Relaxed structures: Imma BaAg2(011) on I4/mmm Pt2Si(112)

5 cells of BaAg2(011) on 6 of Pt2Si(112), with [01-1] along [1-10]; the film is strained by −1.2% and −3.7% in the plane and +2.5% along its normal. The learned potential PET-MAD placed the film on the substrate, for up to three pairs of terminations. DFT then relaxed up to 6 Å on each side of the interface, with the rest of the substrate held and the rest of the film rigid, and the same atoms of each slab alone.

The interface (40 Ag, 20 Ba, 72 Pt and 36 Si atoms), relaxed in r2SCAN+rVV10:
168
Lattice="0 11.138 0 -12.2293 -5.569 0 0 0 35.84" pbc="T T F"
Si -9.815 -2.78 6.965
Si -9.815 2.789 6.965
Si -5.739 2.789 6.965
Si -1.663 2.789 6.965
Si -5.739 8.358 6.965
Si -1.663 8.358 6.965
Pt -11.853 -4.139 7.079
Pt -11.852 -1.426 7.082
Pt -7.776 -1.426 7.082
Pt -3.699 -1.426 7.082
Pt -11.853 1.43 7.079
Pt -7.777 1.43 7.079
Pt -3.7 1.43 7.079
Pt -11.852 4.143 7.082
Pt -7.776 4.143 7.082
Pt -3.699 4.143 7.082
Pt -7.777 6.999 7.079
Pt -3.7 6.999 7.079
Pt -9.825 -4.182 9.036
Pt -9.825 -1.384 9.039
Pt -5.749 -1.384 9.039
Si -11.867 0.003 8.97
Si -7.79 0.003 8.97
Si -3.714 0.004 8.97
Pt -9.825 1.387 9.036
Pt -5.749 1.387 9.036
Pt -1.672 1.387 9.036
Pt -9.825 4.185 9.039
Pt -5.749 4.185 9.039
Pt -1.672 4.186 9.039
Si -11.867 5.573 8.97
Si -7.79 5.573 8.97
Si -3.714 5.572 8.97
Pt -5.749 6.956 9.036
Pt -1.672 6.956 9.036
Pt -1.672 9.755 9.039
Pt -11.895 -4.176 11.03
Si -9.859 -2.784 11.023
Pt -11.896 -1.392 11.03
Pt -7.819 -1.392 11.03
Pt -3.743 -1.392 11.03
Pt -11.895 1.393 11.03
Pt -7.819 1.393 11.03
Pt -3.742 1.393 11.03
Si -9.859 2.785 11.023
Si -5.783 2.785 11.023
Si -1.706 2.785 11.023
Pt -11.896 4.177 11.03
Pt -7.819 4.177 11.03
Pt -3.743 4.177 11.03
Pt -7.819 6.962 11.03
Pt -3.742 6.962 11.03
Si -5.783 8.354 11.023
Si -1.706 8.354 11.023
Pt -9.869 -4.171 13.046
Pt -9.861 -1.393 13.044
Si -11.895 0.01 13.042
Si -7.827 -0.01 13.034
Si -3.746 -0.018 13.029
Pt -9.867 1.396 13.037
Pt -5.789 1.384 13.012
Pt -1.711 1.388 13.018
Pt -9.862 4.178 13.039
Pt -5.79 4.192 13.01
Pt -1.701 4.191 13.012
Si -11.9 5.564 13.039
Si -7.832 5.587 13.041
Si -3.747 5.596 13.025
Pt -5.788 -1.401 13.057
Pt -5.797 6.973 13.058
Pt -1.703 6.973 13.053
Pt -1.702 9.739 13.057
Pt -11.906 -4.162 15.014
Pt -11.902 -1.382 15.02
Pt -7.83 -1.387 15.042
Pt -3.756 -1.391 15.038
Pt -7.834 1.407 14.997
Pt -3.752 1.412 14.973
Si -5.797 2.794 15.004
Si -1.708 2.797 15.024
Pt -11.904 4.186 15.044
Pt -7.841 4.183 15.004
Pt -3.749 4.182 14.96
Pt -3.75 6.982 15.038
Si -9.869 -2.786 15.111
Pt -11.898 1.398 15.052
Si -9.871 2.789 15.093
Pt -7.837 6.968 15.06
Si -1.705 8.348 15.146
Si -5.799 8.342 15.158
Pt -5.781 1.329 16.904
Pt -1.744 1.339 16.928
Pt -5.769 4.31 16.851
Pt -1.752 4.303 16.891
Pt -9.874 -1.322 17.021
Si -3.757 0.016 17.043
Pt -9.834 1.369 17.029
Pt -9.858 4.262 16.998
Si -3.765 5.645 17.041
Pt -9.911 -4.184 17.067
Pt -5.791 -1.353 17.091
Si -11.917 0.025 17.112
Si -7.823 0.027 17.072
Si -11.916 5.605 17.092
Si -7.818 5.597 17.108
Pt -1.692 6.981 17.133
Pt -1.716 9.791 17.075
Pt -5.816 6.988 17.161
Ba -8.239 -2.664 19.303
Ba -11.401 2.915 19.292
Ba -3.696 8.441 19.292
Ba -0.777 2.945 19.372
Ba -6.406 2.961 19.43
Ag -10.788 -0.28 19.534
Ag -3.59 5.029 19.477
Ag -8.782 5.22 19.515
Ag -6.059 -0.23 19.636
Ag -1.299 -0.216 19.606
Ag -6.093 6.132 20.418
Ag -1.212 6.131 20.504
Ag -3.67 0.732 20.62
Ag -11.046 -4.953 20.707
Ag -8.517 0.652 20.716
Ag -3.647 3.325 21.705
Ag -10.878 -2.252 21.792
Ag -6.066 -2.311 21.796
Ag -8.686 3.33 21.761
Ag -1.283 8.832 21.8
Ag -3.677 -1.273 22.838
Ag -6.137 4.269 22.796
Ag -1.195 4.271 22.809
Ag -8.498 -1.273 22.873
Ba -11.041 0.945 22.935
Ag -11.075 4.293 22.874
Ba -8.507 6.506 22.924
Ba -3.679 6.479 22.892
Ba -6.083 0.962 22.979
Ba -1.246 0.966 22.965
Ba -11.006 -2.274 25.336
Ba -6.115 -2.274 25.336
Ba -8.56 3.295 25.336
Ba -3.669 3.295 25.336
Ba -1.223 8.864 25.336
Ag -8.556 -0.027 25.468
Ag -3.664 -0.027 25.468
Ag -11.002 5.542 25.468
Ag -6.11 5.542 25.468
Ag -1.218 5.542 25.468
Ag -11.001 1.015 26.459
Ag -6.109 1.015 26.459
Ag -1.217 1.015 26.459
Ag -8.555 6.584 26.459
Ag -3.663 6.584 26.459
Ag -8.554 -2.08 27.779
Ag -11 3.489 27.779
Ag -6.108 3.489 27.779
Ag -1.216 3.489 27.779
Ag -3.662 9.058 27.779
Ag -11 -1.015 28.443
Ag -6.109 -1.015 28.443
Ag -8.554 4.554 28.443
Ag -3.663 4.554 28.443
Ag -1.217 10.123 28.443
Ba -11.002 -4.367 28.922
Ba -8.557 1.203 28.922
Ba -3.665 1.203 28.922
Ba -6.111 6.772 28.922
Ba -1.219 6.772 28.922

The strained slab of Imma BaAg2(011) alone (40 Ag and 20 Ba atoms), relaxed in r2SCAN+rVV10:
60
Lattice="0 11.138 0 -12.2293 -5.569 0 0 0 23.04" pbc="T T F"
Ba -8.566 -2.49 6.751
Ba -11.011 3.079 6.751
Ba -6.12 3.079 6.751
Ba -1.228 3.079 6.751
Ba -3.674 8.648 6.751
Ag -11.011 -0.269 7.22
Ag -6.12 -0.269 7.22
Ag -1.228 -0.269 7.22
Ag -8.566 5.3 7.22
Ag -3.674 5.3 7.22
Ag -11.011 -4.777 7.893
Ag -8.566 0.792 7.893
Ag -3.674 0.792 7.893
Ag -6.12 6.361 7.893
Ag -1.228 6.361 7.893
Ag -11.009 -2.301 9.202
Ag -6.117 -2.301 9.202
Ag -8.563 3.268 9.202
Ag -3.672 3.268 9.202
Ag -1.226 8.837 9.202
Ag -8.564 -1.256 10.211
Ag -3.673 -1.256 10.211
Ag -11.01 4.312 10.211
Ag -6.119 4.312 10.211
Ag -1.227 4.312 10.211
Ba -11.014 0.978 10.33
Ba -6.122 0.978 10.33
Ba -1.23 0.978 10.33
Ba -8.568 6.547 10.33
Ba -3.676 6.547 10.33
Ba -11.016 -2.203 12.702
Ba -6.125 -2.203 12.702
Ba -8.57 3.366 12.702
Ba -3.679 3.366 12.702
Ba -1.233 8.935 12.702
Ag -8.566 0.044 12.835
Ag -3.674 0.044 12.835
Ag -11.012 5.613 12.835
Ag -6.12 5.613 12.835
Ag -1.228 5.613 12.835
Ag -11.011 1.086 13.825
Ag -6.119 1.086 13.825
Ag -1.227 1.086 13.825
Ag -8.565 6.655 13.825
Ag -3.673 6.655 13.825
Ag -8.564 -2.01 15.145
Ag -11.01 3.559 15.145
Ag -6.118 3.559 15.145
Ag -1.226 3.559 15.145
Ag -3.672 9.128 15.145
Ag -11.01 -0.944 15.81
Ag -6.119 -0.944 15.81
Ag -8.564 4.625 15.81
Ag -3.673 4.625 15.81
Ag -1.227 10.194 15.81
Ba -11.012 -4.296 16.289
Ba -8.567 1.273 16.289
Ba -3.675 1.273 16.289
Ba -6.121 6.842 16.289
Ba -1.229 6.842 16.289
